Relaxed point defects in Au2CuTi3 (P21/m)

Each is one defect in a periodic cell, named by the atoms that it adds and removes. Nearby atoms may have rearranged, and its site needn't be the most stable one. Unless it was free, the lattice is the bulk crystal's, which may come from another functional.

One Cu vacancy (Au24Cu11Ti36, net moment 0.7 μB), relaxed in r2SCAN:
71
Lattice="-0.0524 0 9.7702 0 -13.6079 0 8.5717 27.2158 14.6832" pbc="T T T"
Ti 1.481 -5.67 3.331
Ti 1.466 -1.113 3.348
Ti 1.466 3.381 3.348
Au -0.001 -12.474 3.996
Au 0.038 -7.937 4.006
Au 0.038 -3.403 4.006
Au 2.908 -1.175 5.69
Au 2.908 3.443 5.69
Au 2.909 7.938 5.676
Ti 1.461 -7.92 6.449
Ti 1.461 -3.42 6.449
Ti 1.484 1.134 6.381
Ti 1.456 -5.67 8.22
Ti 1.454 -1.123 8.215
Ti 1.454 3.391 8.215
Ti 4.299 3.384 8.217
Ti 4.295 7.938 8.231
Ti 4.299 12.492 8.217
Au 0.026 -12.474 8.872
Au 0.019 -7.94 8.897
Au 0.019 -3.4 8.897
Cu 2.85 -3.384 8.941
Cu 2.848 1.134 8.917
Cu 2.85 5.652 8.941
Au 2.885 -1.104 10.587
Au 2.885 3.372 10.587
Au 2.881 7.938 10.566
Cu 5.692 7.938 10.644
Cu 5.707 12.47 10.632
Cu 5.707 17.014 10.632
Ti 1.445 -7.952 11.34
Ti 1.445 -3.388 11.34
Ti 1.399 1.134 11.297
Ti 4.295 1.134 11.323
Ti 4.246 5.659 11.356
Ti 4.246 10.217 11.356
Ti 4.282 3.399 13.128
Ti 4.275 7.938 13.108
Ti 4.282 12.477 13.128
Ti 7.071 12.466 13.118
Ti 7.071 17.018 13.118
Ti 7.086 21.546 13.132
Cu 2.821 -3.408 13.819
Cu 2.821 5.676 13.819
Au 5.638 5.673 13.895
Au 5.638 10.203 13.895
Au 5.658 14.742 13.876
Cu 5.683 7.938 15.521
Cu 5.658 12.472 15.52
Cu 5.658 17.012 15.52
Au 8.495 17.009 15.552
Au 8.517 21.546 15.568
Au 8.495 26.082 15.552
Ti 4.188 1.134 16.148
Ti 4.237 5.693 16.237
Ti 4.237 10.183 16.237
Ti 7.071 10.204 16.24
Ti 7.049 14.742 16.236
Ti 7.071 19.28 16.24
Ti 7.055 12.463 18.005
Ti 7.055 17.02 18.005
Ti 7.039 21.546 18.015
Au 5.604 5.664 18.783
Au 5.604 10.212 18.783
Au 5.597 14.742 18.756
Au 8.491 17.012 20.442
Au 8.475 21.546 20.442
Au 8.491 26.08 20.442
Ti 7.038 10.203 21.127
Ti 7.052 14.742 21.107
Ti 7.038 19.281 21.127
